Relaxed structures: amorphous SiO2/HfO2 with an oxide layer of 50% Be and 50% W

Each slab has the added oxide between SiO2 below and HfO2 above. Learned potentials melted, quenched and relaxed it. DFT then relaxed only its middle, for up to 12 steps.

A slab (Be4Hf24O112Si24W4), relaxed in r2SCAN:
168
Lattice="10.5 0 0 0 10.5 0 0 0 29" pbc="T T F"
O 6.755 5.609 5.325
O 3.919 6.022 5.315
O 9.316 6.219 5.332
O 10.026 8.776 5.331
O 8.464 3.611 5.499
O 1.366 6.71 5.497
O 8.96 0.891 5.714
Si 8.218 5.173 5.898
Si 10.4 7.28 5.899
O 2.693 2.35 6.012
Si 5.292 5.45 5.998
O 5.055 3.831 6.066
O 0.951 0.298 6.179
Si 9.948 10.167 6.182
Si 2.692 6.386 6.349
Si 8.991 2.382 6.418
O 4.995 1.237 6.706
Si 4.161 2.634 6.684
O 0.071 2.704 6.691
Si 1.38 1.749 6.777
O 3.12 7.67 7.243
O 5.299 9.043 7.317
O 2.547 5.173 7.442
O 5.401 6.365 7.365
O 8.339 5.241 7.517
O 10.437 7.407 7.53
O 9.418 9.768 7.68
Si 5.199 0.071 7.832
O 8.08 2.36 7.772
Si 4.609 7.704 7.9
O 3.86 3.095 8.206
O 1.715 1.569 8.341
O 6.625 0.3 8.54
Si 9.597 8.398 8.53
O 3.906 0.121 8.811
Si 3.162 4.442 8.77
O 8.208 7.57 8.799
Si 8.342 5.941 8.958
Si 7.455 1.606 9.066
Si 2.539 0.686 9.434
O 4.281 5.295 9.495
O 4.669 7.74 9.542
O 9.601 5.236 9.651
O 6.452 2.606 9.884
O 7.051 5.679 9.88
O 1.893 9.771 9.869
O 2.169 4.012 9.999
O 10.123 8.644 10.006
O 8.627 1.216 10.128
Si 4.368 6.493 10.563
O 2.591 1.564 10.81
Si 0.703 9.434 10.891
O 10.146 3.137 11.196
Si 9.745 4.727 11.181
Si 5.744 2.487 11.348
Si 2.748 3.127 11.251
O 2.918 6.675 11.252
O 0.191 0.365 11.422
Si 9.62 1.59 11.366
O 4.349 3.276 11.366
Si 7.084 5.97 11.472
O 5.699 0.885 11.718
O 0.41 5.727 11.661
O 5.452 6.038 11.718
O 8.324 5.001 11.957
O 1.103 8.363 12.049
Si 1.542 6.785 12.081
O 7.524 7.411 12.093
O 5.28 8.873 12.452
O 6.601 2.999 12.62
Be 5.066 10.334 12.616
O 2.148 3.593 12.709
O 8.984 1.501 12.831
Si 6.649 8.357 13.067
Hf 7.196 1.318 13.499
O 7.638 9.613 13.515
O 1.776 6.287 13.599
O 5.23 0.419 14.109
O 10.35 4.231 14.318
W 1.538 4.303 14.406
O 6.358 7.584 14.513
Be 8.731 9.161 14.515
O 3.588 7.528 14.845
O 9.264 7.703 14.753
Be 2.092 7.011 14.962
O 7.298 1.486 15.443
O 1.92 2.925 15.467
O 1.283 8.35 15.617
O 5.006 5.452 15.728
O 4.912 2.621 15.751
O 1.935 5.594 15.797
W 5.069 7.241 15.794
O 9.278 9.842 15.781
W 5.09 0.867 15.909
W 10.021 8.191 16.343
O 4.795 9.256 16.283
O 3.305 0.719 16.355
Be 4.846 4.054 16.537
Hf 2.806 9.181 17.131
O 10.331 1.677 17.228
Hf 8.399 1.756 17.226
O 9.145 6.725 17.192
O 3.687 7.21 17.39
O 6.03 0.761 17.489
Hf 1.967 2.141 17.507
O 3.496 3.924 17.453
O 6.205 7.096 17.47
O 5.996 4.099 17.681
O 1.012 3.989 17.824
O 1.139 7.403 17.814
O 1.573 0.088 17.891
O 8.571 3.66 17.968
Hf 2.288 5.615 17.951
Hf 7.489 5.501 18.11
O 9.601 8.993 18.05
O 8.496 0.823 18.895
O 3.605 1.89 18.929
O 3.756 9.264 18.899
Hf 10.396 0.268 19.129
Hf 4.726 3.695 19.219
Hf 4.952 7.416 19.18
Hf 5.082 0.371 19.325
Hf 10.16 3.959 19.267
Hf 10.212 7.358 19.255
O 3.734 5.624 19.392
O 8.931 5.68 19.506
O 0.749 2.142 19.668
O 0.953 5.635 19.69
O 6.278 5.753 19.711
O 6.023 2.161 19.799
O 6.108 9.089 19.751
O 0.71 9.047 19.883
O 4.954 0.368 21.387
O 10.204 0.373 21.385
O 4.958 3.869 21.388
O 10.208 3.874 21.386
O 4.96 7.374 21.39
O 10.211 7.367 21.388
O 2.229 0.368 21.581
O 7.479 0.369 21.584
O 2.233 3.869 21.583
O 7.483 3.87 21.582
O 2.238 7.368 21.581
O 7.485 7.367 21.583
Hf 1.115 2.119 21.868
Hf 6.365 2.12 21.871
Hf 1.117 5.62 21.872
Hf 6.369 5.619 21.872
Hf 1.118 9.117 21.868
Hf 6.366 9.117 21.872
Hf 3.7 0.367 22.97
Hf 8.95 0.369 22.969
Hf 3.7 3.866 22.971
Hf 8.952 3.869 22.971
Hf 3.704 7.367 22.973
Hf 8.954 7.368 22.972
O 4.992 2.118 23.34
O 10.242 2.121 23.337
O 4.995 5.616 23.341
O 10.246 5.619 23.343
O 4.995 9.12 23.345
O 10.244 9.121 23.336
O 2.551 2.116 23.397
O 7.802 2.121 23.398
O 2.554 5.619 23.401
O 7.805 5.618 23.4
O 2.553 9.117 23.397
O 7.804 9.117 23.398

A slab (Be4Hf24O112Si24W4), relaxed in r2SCAN:
168
Lattice="10.5 0 0 0 10.5 0 0 0 29" pbc="T T F"
O 10.09 9.16 5.3
O 9.346 1.275 5.384
O 10.116 6.56 5.37
O 9.196 4.045 5.516
O 2.081 8.043 5.609
Si 0.441 7.893 5.881
O 7.469 5.895 6.05
Si 9.2 10.285 6.076
Si 9.087 5.543 6.161
O 4.703 9.292 6.2
O 7.614 9.796 6.172
Si 9.341 2.633 6.305
O 5.853 1.203 6.366
O 4.55 5.86 6.357
Si 3.198 8.731 6.682
Si 6.062 10.117 6.711
O 5.995 3.833 6.827
Si 6.083 5.442 6.823
O 0.166 2.857 7.207
Si 6.465 2.39 7.309
O 8.076 2.392 7.285
O 2.293 9.936 7.276
O 0.282 7.858 7.523
O 10.027 10.475 7.481
O 1.754 5.787 7.624
Si 3.392 6.002 7.558
O 9.614 5.577 7.738
O 3.493 7.612 7.834
Si 1.002 10.329 8.176
O 6.267 6.156 8.266
Si 0.398 6.431 8.333
O 6.15 9.936 8.328
O 3.85 4.76 8.528
Si 0.568 2.601 8.749
O 1.461 1.271 8.757
O 6.029 2.026 8.827
Si 6.153 0.576 9.531
O 1.371 3.766 9.47
O 9.706 2.352 9.574
O 0.784 9.569 9.608
O 7.648 3.983 9.684
Si 6.805 5.445 9.682
O 0.472 6.583 9.939
Be 4.255 4.865 9.95
O 7.762 6.606 10.246
O 7.657 0.955 10.294
Si 8.324 2.644 10.311
O 5.548 5.176 10.606
O 5.073 0.343 10.658
O 3.13 2.289 10.902
Si 2.098 3.476 10.878
O 3.091 4.826 11.038
Si 0.687 9.901 11.182
Be 8.537 10.37 11.176
Be 3.918 1.092 11.284
O 8.182 8.937 11.374
Si 0.429 6.917 11.551
Si 8.103 7.356 11.623
O 9.968 0.42 11.651
O 2.058 10.488 11.835
O 8.572 2.757 11.903
O 0.558 8.481 11.873
O 0.934 3.471 12.033
O 9.458 6.585 12.137
O 1.654 6.264 12.368
Si 3.068 5.5 12.559
O 6.966 7.008 12.757
O 5.14 8.911 12.828
O 4.297 6.481 12.901
O 3.987 0.8 12.998
Hf 9.898 2.201 13.223
Si 5.524 7.418 13.315
Si 2.352 0.486 13.364
Be 1.756 3.428 13.468
O 3.048 4.236 13.528
O 1.558 1.845 13.645
Si 5.224 10.341 13.561
O 6.694 0.425 13.746
O 9.725 0.456 14.434
O 0.625 3.916 14.569
O 0.973 7.189 14.592
O 1.918 10.038 14.581
O 8.371 2.559 14.676
O 5.783 7.484 14.988
O 8.862 8.325 15.051
O 4.652 10.122 15.055
Hf 7.928 0.625 15.362
O 7.873 5.718 15.401
O 5.506 4.131 15.547
O 3.25 5.904 15.465
W 7.606 7.423 15.818
W 1.84 7.05 16.02
Hf 0.459 10.289 15.992
Si 4.096 4.662 16.05
O 3.271 8.275 16.117
O 0.749 1.835 16.209
Hf 7.399 3.72 16.203
O 2.956 3.506 16.401
W 0.69 3.591 16.367
O 6.731 9.359 16.364
W 4.875 9.073 16.574
O 9.518 3.853 16.663
O 0.846 8.406 16.941
O 7.325 1.747 16.994
O 1.086 5.62 17.031
O 9.108 10.409 16.987
O 4.241 10.389 17.544
O 7.949 7.314 17.587
O 4.342 5.154 17.658
O 1.193 0.167 17.925
O 7.524 4.607 17.917
O 5.135 7.839 17.977
O 1.172 3.453 18.346
Hf 3.332 3.416 18.455
O 4.994 2.407 18.569
Hf 8.18 0.665 18.672
O 2.419 7.255 18.949
Hf 1.085 8.868 19.009
O 9.376 2.094 19.084
Hf 8.099 5.964 19.148
Hf 0.94 5.698 19.212
Hf 4.415 6.436 19.225
O 10.246 7.285 19.151
Hf 4.459 0.713 19.372
Hf 0.739 1.484 19.375
O 6.366 10.475 19.624
O 2.734 1.949 19.65
O 9.957 10.135 19.73
O 2.901 4.915 19.786
O 9.701 4.862 19.789
O 6.197 5.665 19.793
O 2.742 9.876 19.845
O 1.007 0.921 21.413
O 4.519 0.916 21.417
O 8.019 0.92 21.415
O 1.002 6.169 21.41
O 4.518 6.165 21.412
O 8.006 6.171 21.413
O 1.008 3.645 21.604
O 4.511 3.639 21.601
O 8.008 3.644 21.606
O 1.013 8.895 21.599
O 4.516 8.892 21.605
O 8.014 8.893 21.61
Hf 2.759 4.758 21.891
Hf 6.259 4.762 21.896
Hf 9.757 4.763 21.894
Hf 2.764 10.011 21.896
Hf 6.266 10.011 21.899
Hf 9.764 10.015 21.897
Hf 1.008 2.178 22.995
Hf 4.511 2.178 22.996
Hf 8.011 2.178 22.996
Hf 1.01 7.428 22.99
Hf 4.513 7.425 22.993
Hf 8.012 7.425 22.997
O 2.761 0.886 23.364
O 6.267 0.887 23.368
O 9.764 0.887 23.37
O 2.76 3.327 23.421
O 6.257 3.329 23.425
O 9.758 3.329 23.423
O 2.76 6.136 23.355
O 6.261 6.136 23.369
O 9.757 6.137 23.366
O 2.761 8.575 23.422
O 6.261 8.577 23.427
O 9.766 8.578 23.423

A slab (Be4Hf24O112Si24W4), relaxed in r2SCAN:
168
Lattice="10.5 0 0 0 10.5 0 0 0 29" pbc="T T F"
O 8.869 8.301 5.215
O 10.175 5.834 5.336
O 0.759 0.532 5.472
O 0.396 3.266 5.517
O 6.502 7.397 5.462
O 6.655 10.052 5.465
O 6.299 2.237 5.601
O 8.28 4 5.616
O 0.887 8.255 5.776
Si 10.03 7.358 5.902
Si 7.415 8.677 5.859
Si 9.808 4.388 6.01
O 5.803 4.938 6.014
Si 6.811 3.659 6.207
Si 0.844 1.93 6.322
Si 6.358 0.833 6.446
Si 0.954 9.727 6.458
Si 6.037 6.415 6.657
O 2.39 1.992 6.885
O 2.43 9.941 7.126
O 4.859 0.7 7.162
O 7.738 0.859 7.344
O 4.779 7.23 7.299
O 10.222 1.77 7.522
O 9.678 7.114 7.466
O 7.6 8.695 7.501
O 10.159 9.803 7.48
Si 3.263 0.778 7.596
O 9.866 4.404 7.625
O 6.827 3.411 7.804
O 7.197 6.24 7.816
Si 9.21 0.554 7.991
Si 8.287 7.394 8.234
O 2.878 5.903 8.366
O 4.265 3.652 8.623
Si 3.914 7.117 8.642
Si 5.846 3.365 9.073
O 2.778 8.188 9.143
O 3.408 1.174 9.191
O 1.403 3.943 9.165
Si 2.947 4.477 9.173
Si 10.372 4.55 9.156
O 9.223 0.167 9.647
O 5.899 1.807 9.553
O 4.638 9.639 9.684
O 10.373 6.072 9.817
O 8.235 7.634 9.769
O 4.931 6.805 9.881
Si 4.806 0.726 9.993
O 9.262 3.769 10.061
O 6.578 4.278 10.198
Si 3.189 9.124 10.392
O 3.344 4.452 10.773
Si 9.321 6.917 10.753
Si 8.014 4.277 11.023
O 2.188 10.204 10.982
Si 9.274 9.924 11.123
Si 4.952 7.289 11.435
O 9.828 8.371 11.352
O 8.406 5.81 11.504
O 5.245 0.492 11.574
O 3.627 8.211 11.666
O 6.187 8.277 11.746
O 7.833 10.222 11.808
O 1.649 6.047 11.98
Be 1.458 0.336 12.088
Si 6.289 9.861 12.141
O 10.341 0.155 12.218
O 7.825 3.353 12.278
O 4.724 6.005 12.408
W 2.993 5.147 12.462
O 2.549 3.618 13.293
Be 8.297 2.526 13.39
O 1.57 1.116 13.495
O 10.186 6.32 13.509
O 5.989 9.919 13.717
Si 10.457 0.809 13.844
O 9.682 2.173 13.853
Be 2.029 2.49 14.239
O 7.175 1.903 14.336
O 2.897 6.125 14.34
O 5.147 7.576 14.771
Si 5.397 9.202 14.994
W 9.712 6.423 15.133
O 7.979 6.979 15.118
O 10.251 10.316 15.086
O 4.633 2.714 15.337
O 4.086 9.853 15.591
W 6.325 2.517 15.741
O 1.881 2.73 15.729
W 3.874 6.636 15.731
O 10.002 4.806 15.917
O 0.145 7.743 15.929
O 6.989 4.132 16.093
O 6.609 9.184 16.075
Be 7.593 7.997 16.159
O 4.09 5.024 16.434
O 2.832 7.733 16.612
Hf 3.218 3.265 16.979
Hf 10.287 9.546 16.994
O 6.454 1.321 17.091
O 8.487 8.498 17.332
O 3.828 1.327 17.438
O 5.498 6.777 17.53
Hf 3.345 9.833 17.465
O 1.433 0.027 17.68
O 8.912 0.457 17.729
O 1.469 5.434 17.811
O 8.536 6.01 17.766
Hf 10.144 4.645 17.965
Hf 6.666 4.978 18.035
Hf 7.11 9.937 17.98
O 5.327 3.468 18.297
O 5.133 9.719 18.401
O 0.08 2.778 18.553
O 8.179 3.628 18.607
O 0.096 8.236 18.729
O 2.756 3.071 18.911
O 3.123 8.394 18.968
Hf 4.989 1.666 19.096
Hf 1.603 1.511 19.25
Hf 8.829 1.852 19.236
Hf 1.75 6.866 19.183
Hf 8.783 7.35 19.223
Hf 5.043 7.599 19.331
O 7.081 8.517 19.451
O 6.92 0.89 19.61
O 10.302 5.838 19.736
O 3.358 0.574 19.787
O 6.774 5.955 19.762
O 3.535 6.08 19.77
O 10.359 0.632 19.862
O 5.137 1.848 21.377
O 1.633 1.853 21.378
O 8.642 1.852 21.382
O 1.637 7.104 21.39
O 5.139 7.099 21.387
O 8.645 7.101 21.386
O 1.64 4.576 21.586
O 5.137 4.572 21.576
O 8.642 4.575 21.581
O 1.641 9.823 21.578
O 5.142 9.821 21.572
O 8.645 9.824 21.575
Hf 3.392 0.438 21.858
Hf 6.893 0.439 21.861
Hf 10.393 0.443 21.864
Hf 3.39 5.69 21.873
Hf 6.889 5.689 21.867
Hf 10.391 5.693 21.874
Hf 1.639 3.101 22.968
Hf 5.138 3.101 22.963
Hf 8.639 3.103 22.968
Hf 1.642 8.357 22.973
Hf 5.143 8.355 22.968
Hf 8.644 8.355 22.968
O 3.387 1.808 23.329
O 6.889 1.808 23.334
O 10.389 1.81 23.338
O 3.392 7.062 23.344
O 6.894 7.059 23.338
O 10.391 7.063 23.348
O 3.391 4.249 23.401
O 6.886 4.25 23.391
O 10.389 4.252 23.4
O 3.395 9.504 23.391
O 6.893 9.502 23.389
O 10.393 9.506 23.396

A slab (Be4Hf24O112Si24W4), relaxed in r2SCAN:
168
Lattice="10.5 0 0 0 10.5 0 0 0 29" pbc="T T F"
O 4.819 0.511 5.264
O 2.461 5.691 5.428
O 5.513 8.206 5.416
O 1.726 8.403 5.531
O 7.354 10.024 5.532
O 10.147 10.12 5.504
O 2.208 0.648 5.592
O 3.628 3.132 5.618
O 5.112 5.533 5.605
O 7.657 6.452 5.569
O 10.402 6.494 5.798
Si 3.611 1.467 5.941
Si 5.764 9.775 5.859
Si 3.704 4.766 6.031
Si 6.106 6.777 6.008
Si 1.202 9.896 6.011
Si 1.471 6.856 6.065
Si 8.765 9.824 6.349
Si 8.962 6.721 6.54
O 8.879 8.307 6.945
O 8.666 0.412 7.538
O 3.866 1.414 7.541
O 5.441 9.821 7.466
O 6.324 6.992 7.613
O 1.096 9.805 7.615
O 8.414 3.063 7.686
O 3.632 4.993 7.651
O 1.766 6.825 7.674
O 8.94 5.704 7.819
Si 7.987 1.631 8.335
Si 5.03 0.634 8.358
O 6.371 1.542 8.408
Si 3.048 6.274 8.496
Si 8.961 4.293 8.616
O 4.09 7.516 8.694
O 0.837 1.447 9
O 0.04 3.918 8.977
Si 5.595 7.054 9.049
Si 1.137 10.369 9.121
O 5.519 5.513 9.497
O 7.791 4.345 9.82
O 2.571 10.123 9.829
O 4.945 0.173 9.866
O 8.492 1.582 9.883
Si 0.813 2.792 9.894
O 2.576 5.775 9.93
O 0.131 9.598 10.141
O 2.349 3.144 10.295
O 5.101 3.168 10.353
Si 6.219 4.369 10.354
O 5.986 7.846 10.419
Si 3.735 10.461 10.904
Si 3.703 2.904 11.176
O 10.459 2.553 11.254
O 1.584 7.767 11.341
Si 8.938 1.919 11.413
Si 2.453 6.446 11.37
Si 0.676 9.075 11.595
O 3.644 1.372 11.687
Si 5.125 7.918 11.825
O 6.263 4.822 11.943
O 3.983 6.701 11.945
O 4.249 9.277 11.884
O 8.019 2.951 12.185
O 1.539 5.35 12.171
O 8.94 0.561 12.267
O 1.593 10.182 12.346
Be 7.681 4.354 12.448
O 3.696 3.924 12.47
O 9.937 8.717 12.584
Be 4.956 4.835 12.909
O 8.636 5.447 13.048
O 6.154 7.757 13.05
Si 9.25 9.973 13.406
O 1.731 2.396 13.538
W 1.697 4.134 13.565
O 0.026 4.331 14.145
O 7.891 9.438 14.084
Hf 1.756 0.034 14.314
O 5.084 5.207 14.354
Si 6.928 8.195 14.416
O 10.274 0.04 14.52
O 2.161 8.611 14.629
O 2.511 5.224 14.786
W 8.977 5.428 14.786
O 3.439 1.019 14.884
O 7.909 6.997 15.047
O 7.705 4.269 15.234
O 5.861 8.627 15.528
O 10.425 6.576 15.582
Hf 1.97 7.151 15.834
Hf 4.339 4.994 16.077
O 4.502 3.02 16.286
O 1.866 2.83 16.38
O 9.702 4.254 16.541
O 3.92 7.287 16.509
O 1.82 0.256 16.639
W 3.275 1.686 16.592
O 4.677 0.094 16.904
O 6.048 5.081 17.093
W 4.856 8.86 17.185
O 2.433 5.236 17.316
O 1.185 8.219 17.328
Hf 7.821 3.966 17.356
Hf 9.853 7.399 17.452
O 9.226 9.29 17.578
O 7.697 2.11 17.844
Hf 0.687 3.728 17.832
O 8.256 6.078 17.861
O 6.378 8.394 18.072
O 0.058 1.753 18.187
Hf 0.589 10.32 18.165
O 3.338 1.819 18.47
O 0.322 5.762 18.539
O 3.816 8.894 18.69
Hf 6.14 6.142 18.793
O 9.395 3.75 19.14
O 4.304 6.015 19.149
Hf 2.385 5.761 19.319
Hf 8.755 1.751 19.449
Hf 8.106 9.142 19.416
O 9.608 7.656 19.506
O 7.061 4.526 19.559
Hf 9.054 5.694 19.72
O 9.675 10.489 19.73
O 1.944 0.126 19.829
Be 2.823 1.486 19.837
O 1.677 3.893 19.802
O 7.152 0.355 19.923
Be 2.795 8.931 19.921
O 1.914 7.585 19.975
O 7.207 7.294 20.055
O 2.971 2.088 21.535
O 2.966 5.587 21.535
O 2.972 9.101 21.536
O 8.223 2.088 21.553
O 8.218 5.592 21.552
O 8.227 9.098 21.553
O 0.441 2.088 21.74
O 5.697 2.09 21.745
O 0.438 5.587 21.736
O 5.693 5.592 21.739
O 0.444 9.09 21.741
O 5.698 9.093 21.744
Hf 1.558 0.34 22.022
Hf 6.813 0.342 22.039
Hf 1.554 3.838 22.019
Hf 6.809 3.841 22.035
Hf 1.553 7.339 22.018
Hf 6.808 7.341 22.036
Hf 4.218 2.09 23.126
Hf 9.475 2.086 23.136
Hf 4.216 5.59 23.123
Hf 9.472 5.586 23.135
Hf 4.221 9.093 23.124
Hf 9.477 9.088 23.136
O 2.927 0.345 23.497
O 8.181 0.341 23.515
O 2.923 3.841 23.492
O 8.177 3.839 23.509
O 2.924 7.342 23.487
O 8.178 7.341 23.509
O 0.124 0.337 23.556
O 5.367 0.34 23.558
O 0.12 3.837 23.554
O 5.363 3.843 23.553
O 0.12 7.335 23.551
O 5.363 7.341 23.555

A slab (Be4Hf24O112Si24W4), relaxed in r2SCAN:
168
Lattice="10.5 0 0 0 10.5 0 0 0 29" pbc="T T F"
O 3.032 5.545 5.285
O 1.016 7.548 5.319
O 3.666 2.724 5.361
O 10.329 9.98 5.51
O 8.821 7.913 5.586
O 4.324 0.111 5.746
O 6.169 8.656 5.71
O 1.853 0.997 5.892
O 6.963 6.157 5.949
O 3.54 8.05 5.947
O 9.912 2.078 6.006
Si 2.386 6.914 5.966
Si 10.304 8.427 5.988
Si 3.625 4.202 6.051
Si 3.38 1.358 6.213
Si 0.332 0.782 6.328
Si 7.364 7.682 6.253
Si 4.714 9.126 6.291
O 7.902 3.769 6.438
O 5.187 4.408 6.418
O 10.488 4.592 6.73
Si 6.7 4.818 6.795
Si 9.413 3.357 6.873
O 2.556 3.998 7.274
O 1.871 6.428 7.45
O 10.494 8.426 7.618
Si 1.29 4.928 7.686
O 3.558 1.579 7.82
O 0.295 0.471 7.932
O 7.48 7.823 7.853
O 4.841 9.188 7.892
O 9.469 2.91 8.434
O 6.757 5.049 8.407
Si 10.331 9.633 8.707
O 4.723 3.605 9.034
Si 4.123 2.096 9.208
O 0.945 4.462 9.205
O 8.83 9.627 9.238
Si 7.665 8.504 9.311
Si 5.002 9.768 9.398
O 5.111 0.874 9.598
Si 9.909 4.046 9.58
Si 6.123 4.2 9.662
O 9.235 5.529 9.708
O 6.42 9.281 9.896
O 0.882 9.371 9.893
O 7.18 3 10.03
O 3.011 2.096 10.378
O 3.904 9.092 10.361
O 7.902 7.466 10.509
O 9.553 3.5 11.044
O 5.633 4.933 10.989
Si 9.074 6.509 10.995
O 3.556 6.51 11.161
Si 8.146 2.661 11.3
Be 4.149 5.155 11.29
O 10.385 7.388 11.329
O 8.881 1.198 11.396
Si 0.702 8.776 11.384
Si 3.544 8.036 11.53
Si 2.59 2.452 11.873
O 1.03 1.985 11.951
O 2.102 8.491 12.082
O 3.172 4.004 12.151
Si 10.235 1.023 12.274
O 0.019 9.943 12.253
O 8.668 5.805 12.406
O 7.364 2.954 12.637
O 4.505 8.312 12.87
O 3.308 1.714 13.143
Be 6.688 3.902 13.54
Be 3.77 4.067 13.609
O 9.912 1.366 13.834
O 5.244 4.082 14.042
Si 9.002 5.598 13.969
O 10.411 4.873 14.26
Si 3.045 1.111 14.649
O 7.811 4.578 14.571
O 3.051 10.011 14.582
W 4.373 8.552 14.678
O 8.721 6.955 14.851
O 5.597 9.936 14.912
O 2.95 4.097 14.977
O 2.908 7.387 14.979
O 10.411 9.285 15.036
O 1.553 1.656 15.158
O 5.673 7.35 15.173
Hf 1.01 3.659 15.395
W 10.031 0.432 15.468
O 8.273 0.314 15.64
O 4.219 1.704 15.625
Be 9.825 7.833 15.739
O 9.455 2.848 15.956
Hf 4.742 3.646 16.03
O 6.601 2.541 16.087
O 0.609 6.961 16.114
W 7.996 3.771 16.438
Hf 6.325 0.393 16.454
Hf 7.226 7.043 16.462
O 6.228 5.05 16.706
W 2.192 7.489 16.778
O 3.811 8.69 16.773
O 8.877 8.285 16.925
O 8.664 5.389 17.043
O 0.22 0.5 17.154
O 6.438 8.911 17.225
O 1.054 3.898 17.279
O 2.874 6.062 17.593
O 1.482 8.702 17.926
O 4.937 0.546 17.972
O 7.783 0.465 18.086
O 4.44 3.425 18.052
O 7.991 3.303 18.246
O 7.553 7.03 18.665
Hf 4.652 9.024 18.679
Hf 8.095 8.986 18.674
O 4.84 7.121 18.851
Hf 1.056 0.045 19.035
O 2.282 1.743 19.076
Hf 4.404 5.29 19.134
Hf 1.018 3.376 19.152
Hf 8.071 5.243 19.201
Hf 4.407 1.79 19.381
O 10.195 1.833 19.418
Hf 8.144 1.649 19.564
O 9.857 4.506 19.748
O 9.769 9.634 19.68
O 2.974 9.77 19.678
O 2.73 4.355 19.797
O 6.249 4.701 19.758
O 6.356 9.415 19.766
O 6.256 2.07 19.922
O 1.048 0.495 21.361
O 4.555 0.497 21.355
O 8.058 0.491 21.364
O 1.044 5.742 21.361
O 4.554 5.742 21.357
O 8.05 5.741 21.361
O 1.049 3.217 21.549
O 8.049 3.213 21.55
O 4.557 8.472 21.541
O 4.551 3.22 21.55
O 1.053 8.47 21.552
O 8.059 8.467 21.552
Hf 2.799 4.338 21.843
Hf 6.303 4.338 21.844
Hf 9.798 4.337 21.843
Hf 2.806 9.589 21.839
Hf 6.309 9.589 21.839
Hf 9.806 9.59 21.85
Hf 1.051 1.753 22.942
Hf 4.553 1.754 22.939
Hf 8.051 1.753 22.945
Hf 1.05 7.004 22.941
Hf 4.553 7.007 22.934
Hf 8.052 7.002 22.942
O 2.807 0.465 23.306
O 6.303 0.466 23.308
O 9.806 0.464 23.322
O 2.8 5.717 23.307
O 6.303 5.716 23.313
O 9.8 5.713 23.313
O 2.8 2.906 23.369
O 6.301 2.907 23.374
O 9.799 2.905 23.37
O 2.806 8.156 23.364
O 6.301 8.157 23.364
O 9.803 8.155 23.377
